Relaxed structures: Fm-3m ErSb(100) on Pnnm In4Se3(010)

8 cells of ErSb(100) on 3 of In4Se3(010), with [010] along [001]; the film is strained by +1.1% and +0.1% in the plane and +0.1% along its normal. The learned potential PET-MAD placed the film on the substrate, for up to three pairs of terminations. DFT then relaxed up to 6 Å on each side of the interface, with the rest of the substrate held and the rest of the film rigid, and the same atoms of each slab alone.

The strained slab of Fm-3m ErSb(100) alone (32 Er and 32 Sb atoms), relaxed in r2SCAN+rVV10:
64
Lattice="12.2554 0 0 0 12.3722 0 0 0 23.04" pbc="T T F"
Sb 3.915 2.815 6.837
Sb 10.043 2.815 6.837
Sb 0.851 5.908 6.837
Sb 6.979 5.908 6.837
Sb 3.915 9.001 6.837
Sb 10.043 9.001 6.837
Sb 0.851 12.094 6.837
Sb 6.979 12.094 6.837
Er 0.851 2.815 7.088
Er 6.978 2.815 7.088
Er 3.915 5.908 7.088
Er 10.042 5.908 7.088
Er 0.851 9.001 7.088
Er 6.978 9.001 7.088
Er 3.915 12.094 7.088
Er 10.042 12.094 7.088
Er 3.915 2.813 9.959
Er 10.042 2.813 9.959
Er 0.851 5.906 9.959
Er 6.978 5.906 9.959
Er 3.915 8.999 9.959
Er 10.042 8.999 9.959
Er 0.851 12.092 9.959
Er 6.978 12.092 9.959
Sb 0.851 2.813 10.055
Sb 6.978 2.813 10.055
Sb 3.914 5.906 10.055
Sb 10.042 5.906 10.055
Sb 0.851 8.999 10.055
Sb 6.978 8.999 10.055
Sb 3.914 12.092 10.055
Sb 10.042 12.092 10.055
Sb 3.913 2.811 13.025
Sb 10.041 2.811 13.025
Sb 0.849 5.904 13.025
Sb 6.977 5.904 13.025
Sb 3.913 8.997 13.025
Sb 10.041 8.997 13.025
Sb 0.849 12.09 13.025
Sb 6.977 12.09 13.025
Er 0.849 2.807 13.108
Er 6.976 2.807 13.108
Er 3.913 5.9 13.108
Er 10.04 5.9 13.108
Er 0.849 8.993 13.108
Er 6.976 8.993 13.108
Er 3.913 12.086 13.108
Er 10.04 12.086 13.108
Er 3.91 2.808 16.017
Er 10.038 2.808 16.017
Er 0.847 5.902 16.017
Er 6.974 5.902 16.017
Er 3.91 8.994 16.017
Er 10.038 8.994 16.017
Er 0.847 12.088 16.017
Er 6.974 12.088 16.017
Sb 0.848 2.81 16.275
Sb 6.976 2.81 16.275
Sb 3.912 5.904 16.275
Sb 10.04 5.904 16.275
Sb 0.848 8.996 16.275
Sb 6.976 8.996 16.275
Sb 3.912 12.09 16.275
Sb 10.04 12.09 16.275
